Relaxed point defects in Al2Mo3O12 (Pbcn)

Each is one defect in a periodic cell, named by the atoms that it adds and removes. Nearby atoms may have rearranged, and its site needn't be the most stable one. Unless it was free, the lattice is the bulk crystal's, which may come from another functional.

One interstitial H atom (Al8HMo12O48, charge -1), loosely relaxed in r2SCAN:
69
Lattice="0 9.0473 0 0 0 9.1302 12.5385 0 0" pbc="T T T"
O 3.216 2.924 0.07
O 3.009 7.494 0.223
Al 7.759 2.318 0.309
Al 11.035 6.774 0.269
O 0.282 7.287 0.434
O 6.001 2.939 0.688
O 4.51 5.38 0.837
O 1.772 0.846 0.856
O 0.833 3.285 1.118
Mo 4.443 3.644 1.098
O 5.488 7.878 1.076
Mo 1.629 8.164 1.192
O 11.355 5.298 1.447
O 7.469 0.871 1.507
O 10.42 7.752 1.709
O 8.415 3.343 1.753
Mo 0.001 4.297 2.279
H 12.536 8.765 2.283
Mo 6.267 8.885 2.28
O 4.125 3.345 2.809
O 2.115 7.75 2.85
O 5.064 0.871 3.051
O 1.179 5.295 3.119
O 11.704 3.28 3.437
Mo 10.908 8.166 3.367
Mo 8.093 3.643 3.463
O 7.049 7.882 3.486
O 10.761 0.847 3.705
O 8.021 5.38 3.721
O 6.538 2.933 3.873
O 12.255 7.288 4.127
Al 4.778 2.318 4.253
Al 1.501 6.773 4.292
O 9.528 7.49 4.335
O 9.323 2.929 4.492
O 3.261 6.169 4.605
O 3.074 1.692 4.653
Al 11.047 2.253 4.848
Al 7.867 6.88 4.851
O 0.272 1.601 5.231
O 6.039 6.225 5.274
O 4.566 3.759 5.442
O 1.84 8.245 5.448
O 5.484 1.261 5.641
Mo 1.839 0.941 5.662
Mo 4.485 5.51 5.673
O 0.951 5.726 5.752
O 11.402 3.719 5.981
O 7.499 8.303 6.073
O 10.39 1.292 6.328
O 8.451 5.853 6.329
Mo 6.269 0.256 6.845
Mo 0 4.743 6.847
O 2.145 1.287 7.362
O 4.083 5.857 7.36
O 5.04 8.303 7.621
O 1.14 3.716 7.705
O 11.585 5.718 7.946
Mo 10.698 0.938 8.027
O 7.051 1.265 8.048
Mo 8.052 5.509 8.017
O 10.703 8.243 8.239
O 7.978 3.758 8.251
O 6.495 6.218 8.415
O 12.264 1.603 8.458
Al 1.49 2.254 8.842
Al 4.669 6.88 8.839
O 9.462 1.687 9.039
O 9.273 6.174 9.084
